Relaxed point defects in SrGeSe2 (P21/c)

Each is one defect in a periodic cell, named by the atoms that it adds and removes. Nearby atoms may have rearranged, and its site needn't be the most stable one. Unless it was free, the lattice is the bulk crystal's, which may come from another functional.

One Se vacancy (Ge16Se31Sr16, charge +2), relaxed in r2SCAN:
63
Lattice="-0.5755 0 12.3418 11.9008 0 6.0155 -0.2878 12.1448 6.1709" pbc="T T T"
Sr 0.145 1.452 1.566
Se 6.486 1.486 4.62
Sr 0.108 4.585 4.642
Se 0.56 1.477 4.686
Se 3.145 4.157 5.197
Ge 2.956 1.702 5.36
Se 2.369 8.01 7.049
Sr 5.422 7.586 7.58
Sr 6.175 1.43 7.721
Sr -0.084 1.474 7.744
Se 0.282 4.567 7.73
Se 6.37 4.563 7.741
Ge 2.5 10.472 7.652
Ge 2.775 4.465 7.774
Ge 8.885 4.486 7.773
Se 3.003 1.862 8.127
Se 9.148 2.015 8.354
Se 8.31 10.179 9.975
Se 2.231 10.154 10.174
Se 11.042 7.544 10.523
Ge 8.507 7.714 10.526
Se 4.964 7.541 10.645
Ge 2.449 7.665 10.55
Sr 5.27 10.627 10.682
Se 6.234 1.479 10.805
Ge 2.622 1.721 10.76
Sr -0.252 4.578 10.769
Sr 5.982 4.589 10.808
Se 0.147 1.474 10.88
Ge 8.777 1.644 10.857
Se 2.831 4.218 11.212
Se 8.974 4.11 11.437
Se 8.18 8.048 13.048
Se 2.083 7.769 13.141
Ge 2.463 5.093 13.619
Sr 11.18 7.554 13.625
Ge 8.336 10.512 13.639
Se 10.871 10.664 13.627
Sr 5.204 7.546 13.761
Ge 2.292 10.359 13.805
Se 4.774 10.615 13.765
Sr 6.043 1.387 13.876
Se 6.03 4.499 13.906
Ge 8.577 4.468 13.932
Se 0.083 4.561 13.889
Se 8.89 2.023 14.55
Se 8.03 10.188 16.149
Se 1.956 10.188 16.301
Se 10.735 7.55 16.695
Ge 8.204 7.726 16.691
Sr 11.05 10.635 16.732
Se 4.647 7.541 16.815
Ge 2.134 7.728 16.853
Sr 5 10.623 16.869
Ge 8.463 1.652 17.039
Sr 5.678 4.595 16.988
Se 8.668 4.118 17.613
Se 7.854 8.065 19.212
Sr 10.841 7.533 19.789
Ge 8.066 10.515 19.813
Se 10.601 10.651 19.794
Se 4.449 10.721 19.93
Sr 10.751 10.624 22.887

One Se vacancy (Ge16Se31Sr16, charge +1, atomic moments summing to 0.4 μB), loosely relaxed in r2SCAN:
63
Lattice="-0.5755 0 12.3418 11.9008 0 6.0155 -0.2878 12.1448 6.1709" pbc="T T T"
Sr 0.222 1.451 1.575
Se 6.49 1.482 4.617
Se 0.482 1.49 4.678
Sr 0.123 4.588 4.663
Ge 2.957 1.655 5.153
Se 3.136 4.148 5.212
Se 2.378 8.052 7.056
Sr 5.42 7.577 7.596
Sr 6.121 1.446 7.715
Sr -0.083 1.496 7.733
Ge 8.906 4.456 7.727
Se 6.38 4.564 7.735
Ge 2.522 10.5 7.694
Ge 2.806 4.371 7.77
Se 0.28 4.574 7.759
Se 2.961 1.823 8.108
Se 9.14 1.987 8.294
Se 8.324 10.187 9.995
Se 2.239 10.166 10.224
Se 11.053 7.56 10.53
Ge 8.516 7.722 10.529
Ge 2.443 7.662 10.627
Se 4.97 7.56 10.664
Sr 5.272 10.642 10.685
Se 6.236 1.493 10.804
Ge 8.784 1.655 10.819
Sr -0.247 4.591 10.798
Sr 5.951 4.6 10.795
Se 0.155 1.504 10.865
Ge 2.664 1.735 10.867
Se 2.809 4.256 11.237
Se 8.96 4.123 11.385
Se 8.205 8.037 13.058
Se 2.137 7.776 13.221
Sr 11.205 7.556 13.634
Ge 8.356 10.5 13.646
Se 10.892 10.665 13.625
Ge 2.482 4.884 13.682
Sr 5.21 7.569 13.773
Ge 2.294 10.357 13.792
Se 4.792 10.624 13.758
Sr 5.896 1.449 13.871
Ge 8.601 4.427 13.9
Se 6.049 4.54 13.898
Se 0.033 4.551 13.912
Se 8.818 1.965 14.461
Se 8.028 10.197 16.163
Se 1.948 10.207 16.31
Se 10.744 7.571 16.704
Ge 8.208 7.731 16.697
Sr 11.048 10.66 16.724
Se 4.647 7.552 16.835
Ge 2.122 7.743 16.863
Sr 4.979 10.644 16.862
Ge 8.462 1.661 16.982
Sr 5.627 4.58 16.981
Se 8.642 4.128 17.548
Se 7.878 8.04 19.224
Sr 10.883 7.538 19.797
Ge 8.064 10.498 19.82
Se 10.606 10.651 19.793
Se 4.476 10.705 19.939
Sr 10.764 10.656 22.89

One Sr vacancy (Ge16Se32Sr15, charge -2), relaxed in r2SCAN:
63
Lattice="-0.5755 0 12.3418 11.9008 0 6.0155 -0.2878 12.1448 6.1709" pbc="T T T"
Sr 0.297 1.504 1.612
Ge 2.991 1.655 4.602
Se 0.431 1.475 4.713
Se 6.556 1.493 4.676
Sr 0.102 4.569 4.681
Se 3.136 4.125 5.219
Se 2.335 7.962 6.988
Ge 2.599 10.453 7.547
Sr 5.359 7.518 7.56
Sr 6.115 1.493 7.709
Ge 8.927 4.43 7.705
Se 6.391 4.591 7.724
Sr -0.089 1.523 7.782
Ge 2.853 4.413 7.754
Se 0.317 4.606 7.785
Se 9.143 1.979 8.241
Se 2.993 1.951 8.275
Se 8.317 10.198 10.037
Se 2.211 10.187 10.1
Se 4.949 7.582 10.645
Se 11.029 7.57 10.566
Ge 2.423 7.73 10.649
Ge 8.484 7.738 10.582
Sr 5.244 10.783 10.567
Se 6.242 1.485 10.769
Ge 2.739 1.649 10.819
Ge 8.714 1.628 10.777
Se 0.186 1.473 10.878
Sr 5.943 4.508 10.863
Sr -0.186 4.564 10.855
Se 2.849 4.108 11.41
Se 8.962 4.101 11.358
Se 8.169 8.069 13.107
Se 2.077 8.026 13.182
Sr 11.169 7.54 13.664
Sr 5.113 7.572 13.74
Ge 8.347 10.527 13.692
Se 4.791 10.661 13.718
Se 10.89 10.665 13.66
Ge 2.266 10.495 13.755
Ge 8.62 4.423 13.908
Se 6.131 4.689 13.891
Ge 2.589 4.338 13.963
Se 0.014 4.598 13.957
Se 8.776 1.985 14.41
Se 2.745 1.909 14.461
Se 8.02 10.179 16.217
Se 1.933 10.178 16.287
Se 10.75 7.563 16.738
Se 4.656 7.568 16.81
Ge 2.127 7.7 16.807
Ge 8.201 7.708 16.763
Sr 11.04 10.678 16.756
Ge 8.467 1.64 16.896
Sr 5.644 4.499 16.895
Sr 4.961 10.743 16.876
Se 8.67 4.129 17.523
Se 7.884 8.008 19.288
Sr 10.901 7.551 19.833
Ge 8.031 10.513 19.843
Se 10.602 10.661 19.83
Se 4.495 10.568 19.887
Sr 10.76 10.688 22.925

One Sr vacancy (Ge16Se32Sr15, charge -1, atomic moments summing to 0.6 μB), loosely relaxed in r2SCAN:
63
Lattice="-0.5755 0 12.3418 11.9008 0 6.0155 -0.2878 12.1448 6.1709" pbc="T T T"
Sr 0.316 1.5 1.616
Ge 2.972 1.645 4.623
Se 0.416 1.491 4.712
Se 6.522 1.526 4.672
Sr 0.131 4.588 4.684
Se 3.132 4.124 5.235
Se 2.373 7.971 6.979
Ge 2.616 10.466 7.537
Sr 5.378 7.558 7.556
Sr 6.099 1.5 7.706
Ge 8.932 4.443 7.676
Se 6.403 4.609 7.715
Sr -0.03 1.497 7.78
Ge 2.808 4.421 7.764
Se 0.254 4.602 7.794
Se 9.139 1.992 8.239
Se 2.995 1.959 8.276
Se 2.221 10.189 10.087
Se 8.337 10.212 10.082
Se 4.953 7.592 10.642
Se 11.031 7.56 10.572
Ge 2.422 7.737 10.646
Ge 8.49 7.744 10.6
Sr 5.245 10.787 10.561
Se 6.224 1.511 10.772
Ge 2.713 1.62 10.807
Ge 8.679 1.585 10.759
Sr 5.883 4.548 10.784
Se 0.161 1.481 10.873
Sr -0.146 4.581 10.884
Se 8.928 4.114 11.328
Se 2.863 4.076 11.415
Se 8.212 8.01 13.145
Se 2.085 8.041 13.175
Ge 8.399 4.153 13.736
Sr 5.111 7.632 13.729
Sr 11.252 7.605 13.668
Ge 2.271 10.508 13.747
Ge 8.364 10.488 13.682
Se 4.797 10.684 13.711
Se 10.897 10.68 13.663
Se 6.052 4.662 13.889
Ge 2.63 4.289 13.952
Se 0.076 4.607 13.977
Se 8.794 1.909 14.439
Se 2.761 1.877 14.474
Se 8.035 10.216 16.218
Se 1.949 10.185 16.276
Se 10.744 7.557 16.738
Se 4.669 7.57 16.797
Ge 2.136 7.708 16.797
Ge 8.202 7.754 16.791
Sr 11.064 10.667 16.764
Sr 5.625 4.537 16.942
Sr 4.966 10.741 16.873
Ge 8.406 1.628 16.983
Se 8.676 4.129 17.485
Se 7.891 8.035 19.316
Sr 10.92 7.567 19.842
Se 10.606 10.673 19.842
Ge 8.042 10.522 19.883
Se 4.512 10.59 19.883
Sr 10.797 10.666 22.934

One Ge vacancy (Ge15Se32Sr16, charge -2), loosely relaxed in r2SCAN:
63
Lattice="-0.5755 0 12.3418 11.9008 0 6.0155 -0.2878 12.1448 6.1709" pbc="T T T"
Sr 0.31 1.48 1.669
Se 6.441 1.46 4.579
Se -0.114 1.487 4.729
Sr 0.071 4.506 4.731
Se 3.043 4.677 5.297
Se 2.416 7.99 7.076
Ge 8.903 4.392 7.604
Sr 5.406 7.495 7.552
Ge 2.624 10.487 7.552
Sr 5.99 1.506 7.712
Se 6.367 4.579 7.672
Sr 0.028 1.484 7.798
Se 0.2 4.6 7.847
Ge 2.77 4.563 7.819
Se 9.064 1.928 8.097
Se 2.98 2.093 8.191
Se 8.427 10.212 10.133
Se 2.316 10.27 10.116
Se 11.099 7.544 10.621
Se 4.991 7.552 10.635
Ge 8.56 7.736 10.649
Sr 5.334 10.621 10.643
Ge 9.021 1.673 10.663
Sr 5.819 4.495 10.742
Ge 2.438 7.788 10.668
Se 5.985 1.472 10.762
Se 0.026 1.49 10.896
Ge 2.681 1.728 10.895
Sr -0.268 4.521 10.9
Se 8.889 4.164 11.227
Se 2.762 4.261 11.272
Se 8.208 8.01 13.192
Se 2.105 8.078 13.195
Sr 5.098 7.543 13.723
Sr 11.237 7.542 13.707
Se 10.954 10.627 13.714
Se 4.852 10.658 13.711
Sr 5.769 1.456 13.791
Ge 2.586 4.241 13.842
Ge 8.601 4.395 13.772
Se 6.056 4.57 13.846
Ge 8.413 10.488 13.762
Ge 2.29 10.562 13.854
Se 2.737 1.798 14.048
Se 0.002 4.562 13.991
Se 8.789 1.941 14.351
Se 2.015 10.247 16.305
Se 8.121 10.235 16.305
Se 10.794 7.535 16.794
Se 4.781 7.553 16.806
Ge 8.253 7.755 16.822
Sr 11.177 10.602 16.825
Sr 4.99 10.663 16.81
Ge 8.433 1.682 16.899
Sr 5.435 4.497 16.907
Ge 2.242 7.401 16.944
Se 8.53 4.176 17.392
Se 7.947 7.997 19.37
Sr 10.994 7.53 19.9
Ge 8.123 10.471 19.932
Se 4.591 10.584 19.899
Se 10.654 10.622 19.892
Sr 10.927 10.638 22.979

One interstitial Se atom (Ge16Se33Sr16, charge -2), loosely relaxed in r2SCAN:
65
Lattice="-0.5755 0 12.3418 11.9008 0 6.0155 -0.2878 12.1448 6.1709" pbc="T T T"
Sr 0.492 1.469 1.695
Se 6.507 1.412 4.536
Se 0.376 1.604 4.78
Sr 0.051 4.688 4.798
Ge 2.931 1.825 4.893
Se 3.03 4.272 5.422
Se 2.403 7.593 6.528
Sr 5.409 7.457 7.413
Ge 8.837 4.38 7.536
Sr 6.025 1.409 7.606
Se 6.295 4.491 7.556
Sr -0.116 1.567 7.837
Ge 2.714 4.524 7.919
Se 0.159 4.647 7.91
Ge 3.041 9.863 7.97
Se 9.093 1.915 8.087
Se 2.921 2.001 8.274
Se 8.532 10.286 10.262
Ge 2.395 8.068 10.448
Se 4.935 7.569 10.483
Se 2.325 10.581 10.523
Ge 8.708 1.666 10.621
Sr 5.752 4.545 10.615
Sr 5.443 10.586 10.639
Se 6.143 1.453 10.681
Se 11.047 7.609 10.693
Ge 8.536 7.811 10.706
Se -0.013 1.673 10.883
Ge 2.54 1.814 10.851
Sr -0.301 4.706 10.965
Se 8.83 4.144 11.144
Se 2.729 4.324 11.46
Se 2.117 7.942 12.956
Se 8.243 8.003 13.272
Ge 2.238 10.425 13.493
Sr 5.12 7.534 13.593
Sr 5.6 1.448 13.749
Ge 8.533 4.398 13.696
Se 6.01 4.556 13.697
Se 4.798 10.614 13.674
Sr 11.371 7.677 13.774
Se 10.81 10.71 13.83
Ge 8.314 10.478 13.863
Ge 2.419 4.802 13.993
Se -0.101 4.663 14.053
Se 8.663 1.919 14.214
Se 2.849 2.437 14.793
Se 1.902 9.776 15.933
Ge 2.233 7.341 16.436
Se 7.962 10.253 16.411
Se 4.781 7.449 16.639
Sr 5.409 4.421 16.747
Ge 8.47 1.682 16.775
Se 10.795 7.686 16.848
Sr 4.727 10.594 16.804
Ge 8.247 7.793 16.917
Sr 11.033 10.765 16.884
Sr -0.784 10.695 17.139
Se 8.509 4.168 17.317
Se 1.62 11.631 18.976
Se 7.997 7.98 19.48
Se 5.022 10.527 19.89
Sr 11.071 7.725 19.987
Ge 8.095 10.474 20.038
Se 10.705 10.753 19.956

One interstitial Se atom (Ge16Se33Sr16, charge -1, atomic moments summing to 0.6 μB), loosely relaxed in r2SCAN:
65
Lattice="-0.5755 0 12.3418 11.9008 0 6.0155 -0.2878 12.1448 6.1709" pbc="T T T"
Sr 0.435 1.5 1.68
Se 6.5 1.399 4.544
Se 0.387 1.585 4.774
Sr -0.005 4.655 4.786
Ge 2.928 1.862 4.887
Se 3.006 4.326 5.403
Se 2.463 7.778 6.713
Sr 5.512 7.402 7.427
Sr 6.034 1.39 7.616
Ge 8.834 4.365 7.555
Se 6.292 4.456 7.571
Sr -0.125 1.592 7.829
Ge 2.715 4.51 7.922
Se 0.169 4.672 7.899
Ge 3.018 10.006 7.859
Se 9.091 1.9 8.107
Se 2.918 2.01 8.294
Se 8.53 10.274 10.234
Se 2.341 10.373 10.335
Se 4.984 7.525 10.489
Ge 2.44 7.816 10.49
Ge 8.708 1.651 10.641
Sr 5.736 4.494 10.636
Se 6.14 1.42 10.703
Se 11.109 7.621 10.7
Ge 8.587 7.798 10.697
Sr 5.471 10.558 10.663
Se -0.036 1.712 10.87
Ge 2.517 1.887 10.868
Sr -0.324 4.733 10.965
Se 8.806 4.13 11.166
Se 2.707 4.398 11.502
Se 2.156 7.896 12.979
Se 8.245 8.016 13.252
Ge 2.283 10.379 13.429
Sr 5.157 7.502 13.607
Ge 8.522 4.392 13.72
Se 5.997 4.534 13.723
Se 4.808 10.59 13.664
Sr 5.627 1.438 13.775
Sr 11.317 7.686 13.782
Ge 8.317 10.494 13.839
Se 10.812 10.724 13.808
Ge 2.416 4.749 14.04
Se -0.11 4.673 14.064
Se 8.669 1.917 14.233
Se 2.817 2.367 14.771
Se 1.894 9.885 15.886
Se 7.966 10.256 16.384
Ge 2.235 7.483 16.536
Se 4.767 7.478 16.662
Ge 8.468 1.684 16.794
Sr 5.414 4.422 16.771
Sr 4.756 10.603 16.786
Se 10.8 7.702 16.852
Ge 8.257 7.797 16.9
Sr 11.027 10.768 16.863
Se 8.497 4.167 17.337
Se 1.596 11.705 18.85
Se 8.022 7.99 19.462
Se 4.924 10.478 19.913
Se 10.663 10.763 19.94
Sr 11.079 7.728 19.985
Ge 8.107 10.481 20.02
Sr 11.057 10.731 23.12

One interstitial Sr atom (Ge16Se32Sr17, charge +2), relaxed in r2SCAN:
65
Lattice="-0.5755 0 12.3418 11.9008 0 6.0155 -0.2878 12.1448 6.1709" pbc="T T T"
Se 0.35 1.556 4.528
Sr 0.038 4.639 4.544
Ge 2.869 1.737 4.563
Se 6.486 1.485 4.787
Se 3.082 4.204 5.019
Se 2.505 7.682 7.427
Sr 11.759 1.781 7.479
Sr -0.196 1.567 7.589
Ge 2.761 4.467 7.57
Se 0.233 4.621 7.627
Sr 5.965 1.5 7.843
Sr 5.613 7.636 7.797
Se 2.876 1.935 7.937
Ge 8.805 4.434 7.896
Se 6.289 4.6 7.863
Ge 2.459 9.975 8.233
Se 8.916 1.949 8.453
Se 8.21 10.115 9.749
Ge 2.745 1.985 10.377
Se 11.064 7.623 10.396
Ge 8.544 7.679 10.422
Se 0.154 1.521 10.748
Sr -0.296 4.63 10.68
Se 2.28 10.114 10.66
Sr 5.334 10.649 10.837
Sr 5.938 4.612 10.944
Se 4.995 7.562 10.854
Se 6.093 1.483 10.966
Ge 8.651 1.639 10.962
Ge 2.48 7.596 11.012
Se 2.789 4.322 11.099
Se 8.926 4.104 11.517
Se 8.259 8.096 12.921
Sr 11.249 7.602 13.493
Ge 8.481 10.562 13.475
Se 11.102 10.763 13.451
Se 2.215 7.88 13.553
Ge 2.497 4.529 13.72
Se -0.006 4.722 13.797
Ge 2.332 10.38 13.85
Sr 5.289 7.592 13.936
Se 4.844 10.657 13.901
Ge 8.576 4.429 14.029
Se 6.046 4.587 14.038
Sr 5.771 1.507 14.053
Se 2.591 2.075 14.355
Se 8.764 1.957 14.59
Se 8.122 10.215 15.972
Se 1.948 10.057 16.404
Ge 8.314 7.728 16.512
Se 10.829 7.629 16.557
Sr 11.086 10.739 16.572
Se 4.676 7.529 17.015
Sr 5.19 10.553 16.969
Ge 8.432 1.632 17.089
Sr 5.638 4.583 17.116
Ge 2.185 7.623 17.093
Se 8.661 4.078 17.727
Sr 1.863 12.036 18.568
Se 7.946 8.015 19.025
Ge 8.051 10.481 19.598
Se 10.575 10.72 19.62
Sr 10.966 7.653 19.667
Se 4.358 10.7 20.025
Sr 10.56 10.718 22.671

One interstitial Sr atom (Ge16Se32Sr17, charge +1, atomic moments summing to 0.5 μB), loosely relaxed in r2SCAN:
65
Lattice="-0.5755 0 12.3418 11.9008 0 6.0155 -0.2878 12.1448 6.1709" pbc="T T T"
Se 0.318 1.611 4.594
Ge 2.861 1.724 4.631
Sr 0.078 4.684 4.645
Se 6.459 1.501 4.72
Se 3.082 4.19 5.148
Se 2.54 7.354 6.844
Sr 11.746 1.824 7.562
Sr 5.57 7.573 7.646
Sr -0.153 1.556 7.676
Ge 2.722 4.463 7.682
Se 0.177 4.598 7.735
Sr 5.911 1.523 7.796
Ge 8.792 4.44 7.825
Se 6.27 4.597 7.791
Se 2.857 1.867 8.183
Se 8.875 1.956 8.376
Ge 2.631 9.303 8.373
Se 8.26 10.173 9.805
Se 11.051 7.624 10.419
Ge 8.526 7.724 10.457
Ge 2.681 1.825 10.644
Se 5.023 7.598 10.733
Sr -0.297 4.613 10.761
Ge 2.516 8.042 10.802
Sr 5.354 10.651 10.812
Se 0.111 1.477 10.864
Se 6.114 1.493 10.92
Ge 8.666 1.678 10.905
Sr 5.886 4.609 10.872
Se 2.34 10.575 10.978
Se 2.762 4.263 11.204
Se 8.899 4.154 11.434
Se 8.31 8.102 12.982
Sr 11.347 7.631 13.514
Se 2.211 7.966 13.463
Ge 8.464 10.565 13.545
Se 11.138 10.786 13.502
Ge 2.365 10.503 13.702
Ge 2.475 4.534 13.758
Sr 5.27 7.608 13.812
Se -0.041 4.743 13.872
Se 4.916 10.676 13.867
Sr 5.714 1.482 13.983
Ge 8.56 4.428 13.955
Se 6.021 4.566 13.958
Se 2.547 2.052 14.406
Se 8.739 1.953 14.526
Se 8.163 10.258 16.047
Ge 8.339 7.768 16.546
Se 1.962 10.103 16.48
Ge 2.24 7.624 16.633
Se 10.88 7.641 16.584
Sr 11.17 10.742 16.607
Se 4.771 7.552 16.835
Sr 5.106 10.576 16.922
Ge 8.413 1.657 17.041
Sr 5.598 4.584 17.03
Se 8.623 4.118 17.646
Sr 1.647 11.74 18.93
Se 7.969 8.019 19.075
Ge 8.047 10.488 19.634
Se 10.573 10.743 19.65
Sr 11.012 7.689 19.696
Se 4.323 10.58 20.003
Sr 10.625 10.684 22.706

One interstitial Ge atom (Ge17Se32Sr16, charge +4), relaxed in r2SCAN:
65
Lattice="-0.5755 0 12.3418 11.9008 0 6.0155 -0.2878 12.1448 6.1709" pbc="T T T"
Ge 2.683 1.875 4.376
Se 6.283 1.455 4.642
Se 2.921 4.294 4.561
Sr -0.157 4.63 4.613
Se 0.21 1.539 4.677
Se 2.476 7.962 7.208
Sr 11.812 1.519 7.586
Sr 6.134 1.369 7.682
Sr 5.525 7.533 7.737
Sr -0.154 1.501 7.753
Se 6.168 4.503 7.824
Se 0.224 4.555 7.77
Ge 8.68 4.581 7.83
Ge 2.664 10.473 7.787
Se 2.982 1.817 7.971
Ge 2.633 4.441 8.311
Se 8.981 2.095 8.472
Se 8.46 10.259 9.962
Ge 3.414 0.845 10.131
Se 2.404 10.287 10.334
Se 11.144 7.607 10.519
Ge 8.593 7.787 10.507
Se 5.682 1.308 10.78
Se 4.969 7.486 10.782
Sr 5.461 10.527 10.791
Se -0.147 1.611 10.907
Ge 9.095 1.759 10.89
Sr 5.783 4.541 10.887
Ge 2.455 7.799 10.88
Se 2.564 4.448 10.951
Se 8.804 4.117 11.542
Ge 2.051 2.216 11.578
Se 8.252 8.066 13.02
Se 2.172 7.966 13.443
Sr 11.251 7.597 13.612
Ge 8.488 10.538 13.565
Se 11.026 10.671 13.595
Ge 2.477 10.468 13.704
Sr 5.829 1.368 13.948
Se 2.541 1.872 13.924
Se -0.167 4.596 13.917
Sr 5.249 7.516 13.857
Se 4.966 10.573 13.876
Se 5.946 4.472 13.981
Ge 8.463 4.419 14.098
Ge 2.277 4.573 14.301
Se 8.759 1.954 14.625
Se 8.27 10.316 16.084
Se 2.251 10.668 16.395
Ge 8.308 7.835 16.624
Se 10.82 7.608 16.683
Sr 11.24 10.612 16.721
Sr 11.306 4.666 16.765
Se 4.611 7.462 16.941
Ge 8.262 1.641 17.108
Sr 5.491 4.514 17.059
Ge 2.241 8.047 17.095
Sr 5.437 10.369 17.062
Se 8.446 4.135 17.688
Se 7.892 8.131 19.139
Sr 10.909 7.618 19.78
Ge 8.162 10.575 19.801
Se 10.699 10.699 19.792
Se 4.598 10.599 20.033
Sr 10.873 10.636 22.891

One interstitial Ge atom (Ge17Se32Sr16, charge +2), relaxed in r2SCAN:
65
Lattice="-0.5755 0 12.3418 11.9008 0 6.0155 -0.2878 12.1448 6.1709" pbc="T T T"
Sr 0.113 1.54 1.572
Se 0.445 1.469 4.636
Ge 2.958 1.647 4.575
Sr 0.076 4.584 4.615
Se 6.556 1.495 4.699
Se 3.142 4.132 5.014
Se 2.311 7.91 7.16
Ge 2.82 4.532 7.54
Sr -0.008 1.453 7.7
Se 0.312 4.576 7.716
Sr 5.415 7.558 7.675
Sr 6.15 1.485 7.772
Ge 8.901 4.471 7.811
Se 6.378 4.598 7.799
Ge 2.448 10.256 7.854
Se 3.053 2.041 8.086
Se 9.096 2.009 8.399
Se 8.201 10.138 9.89
Se 2.169 10.161 10.3
Ge 2.932 1.997 10.523
Se 10.972 7.564 10.485
Ge 8.445 7.683 10.483
Se 4.892 7.583 10.735
Sr -0.216 4.588 10.776
Sr 5.232 10.682 10.761
Se 0.331 1.398 10.892
Se 6.166 1.517 10.877
Ge 8.734 1.655 10.888
Sr 6.048 4.678 10.881
Ge 2.381 7.675 10.868
Se 2.901 4.309 11.264
Se 8.997 4.098 11.49
Ge 2.369 0.045 12.185
Se 8.105 8.049 12.988
Se 2.044 8.063 13.394
Sr 11.077 7.504 13.586
Ge 8.334 10.506 13.584
Se 10.88 10.651 13.583
Ge 2.537 4.42 13.847
Sr 5.108 7.572 13.832
Ge 2.239 10.541 13.826
Se 4.745 10.691 13.83
Se 0.037 4.596 13.876
Sr 5.911 1.471 13.963
Ge 8.649 4.461 13.995
Se 6.123 4.575 13.981
Se 2.697 1.916 14.284
Se 8.917 2.002 14.59
Se 7.992 10.148 16.083
Se 1.903 10.23 16.449
Se 10.72 7.545 16.666
Ge 8.192 7.685 16.658
Sr 10.964 10.653 16.682
Se 4.593 7.561 16.912
Sr 5.056 10.615 16.909
Sr 5.699 4.618 17.045
Ge 2.094 7.725 16.955
Ge 8.504 1.634 17.081
Se 8.704 4.098 17.651
Se 7.832 8.039 19.164
Ge 8.01 10.501 19.735
Sr 10.836 7.542 19.763
Se 10.537 10.66 19.759
Se 4.376 10.677 19.965
Sr 10.599 10.652 22.844

One interstitial Ge atom (Ge17Se32Sr16, charge +3, atomic moments summing to 0.6 μB), relaxed in r2SCAN:
65
Lattice="-0.5755 0 12.3418 11.9008 0 6.0155 -0.2878 12.1448 6.1709" pbc="T T T"
Sr 0.093 1.517 1.595
Se 2.969 4.205 4.547
Sr -0.114 4.6 4.603
Se 0.31 1.52 4.71
Se 6.374 1.458 4.655
Ge 2.789 1.743 4.973
Se 2.437 7.965 7.221
Sr 6.19 1.396 7.681
Sr -0.146 1.536 7.742
Se 3.003 2.056 7.729
Se 0.166 4.618 7.749
Sr 5.491 7.536 7.74
Se 6.231 4.52 7.819
Ge 8.749 4.542 7.825
Ge 2.619 10.472 7.774
Ge 2.61 4.62 8.165
Se 9.067 2.057 8.434
Ge 3.551 0.702 9.847
Se 8.394 10.26 10.007
Se 2.341 10.276 10.325
Ge 8.555 7.788 10.544
Se 11.099 7.6 10.551
Se 5.894 1.415 10.791
Se 2.638 4.424 10.771
Sr -0.502 4.653 10.769
Se 4.947 7.528 10.788
Sr 5.383 10.576 10.797
Se -0.038 1.582 10.884
Ge 8.691 1.724 10.865
Sr 5.813 4.587 10.883
Ge 2.427 7.799 10.869
Ge 2.246 2.14 11.386
Se 8.805 4.128 11.502
Se 8.206 8.089 13.062
Se 2.137 7.975 13.423
Sr 11.209 7.615 13.639
Ge 8.435 10.556 13.63
Se 10.966 10.693 13.633
Se 2.623 1.95 13.747
Ge 2.363 10.436 13.842
Sr 5.804 1.404 13.948
Se -0.122 4.598 13.912
Sr 5.199 7.527 13.868
Se 4.887 10.611 13.896
Se 5.947 4.506 13.976
Ge 8.467 4.45 14.043
Ge 2.339 4.523 14.303
Se 8.762 1.978 14.567
Se 8.193 10.296 16.153
Se 2.117 10.353 16.464
Se 10.786 7.607 16.718
Ge 8.269 7.814 16.691
Sr 11.182 10.646 16.754
Se 4.656 7.469 16.953
Sr 5.308 10.416 17.043
Ge 8.347 1.669 17.065
Sr 5.513 4.515 17.057
Ge 2.212 7.86 17.091
Se 8.488 4.152 17.662
Se 7.887 8.115 19.207
Sr 10.903 7.608 19.819
Ge 8.13 10.565 19.846
Se 10.665 10.707 19.826
Se 4.557 10.625 20.034
Sr 10.822 10.649 22.921

One interstitial Ge atom (Ge17Se32Sr16, charge +1, atomic moments summing to 0.6 μB), loosely relaxed in r2SCAN:
65
Lattice="-0.5755 0 12.3418 11.9008 0 6.0155 -0.2878 12.1448 6.1709" pbc="T T T"
Sr 0.153 1.536 1.6
Sr 0.088 4.595 4.643
Se 0.408 1.49 4.668
Se 6.553 1.502 4.665
Ge 2.929 1.696 4.776
Se 3.128 4.216 4.983
Se 2.302 7.95 7.142
Ge 2.848 4.412 7.54
Sr 5.356 7.55 7.643
Sr -0.027 1.469 7.712
Sr 6.126 1.466 7.727
Se 3.03 1.884 7.742
Se 0.317 4.571 7.744
Ge 8.918 4.461 7.754
Se 6.387 4.589 7.751
Ge 2.413 10.326 7.912
Se 9.089 1.994 8.327
Se 8.241 10.166 9.973
Ge 2.983 1.976 10.429
Se 10.979 7.568 10.531
Ge 8.45 7.706 10.533
Se 2.182 10.218 10.52
Se 4.9 7.581 10.712
Sr 5.238 10.672 10.742
Se 6.159 1.52 10.825
Ge 8.731 1.668 10.827
Sr -0.128 4.624 10.817
Sr 6.018 4.677 10.836
Se 0.344 1.437 10.88
Ge 2.37 7.716 10.866
Se 2.925 4.273 11.341
Se 8.98 4.106 11.432
Ge 2.356 0.126 12.176
Se 8.127 8.045 13.049
Se 2.062 7.948 13.42
Sr 11.111 7.504 13.633
Ge 8.336 10.498 13.642
Se 10.885 10.651 13.633
Ge 2.249 10.455 13.704
Sr 5.104 7.56 13.811
Se 4.767 10.658 13.801
Sr 5.839 1.476 13.917
Ge 2.549 4.372 13.914
Se 0.025 4.587 13.91
Se 6.124 4.58 13.941
Ge 8.652 4.439 13.951
Se 2.684 1.89 14.302
Se 8.871 1.973 14.504
Se 7.994 10.167 16.152
Se 1.906 10.246 16.391
Se 10.707 7.558 16.713
Ge 8.174 7.702 16.716
Sr 10.985 10.665 16.729
Se 4.594 7.569 16.888
Ge 2.075 7.772 16.931
Sr 5.001 10.622 16.884
Ge 8.505 1.645 17.012
Sr 5.689 4.626 17.002
Se 8.717 4.104 17.587
Se 7.823 8.04 19.228
Sr 10.844 7.538 19.81
Ge 8.01 10.499 19.804
Se 10.542 10.658 19.798
Se 4.374 10.676 19.963
Sr 10.666 10.664 22.892
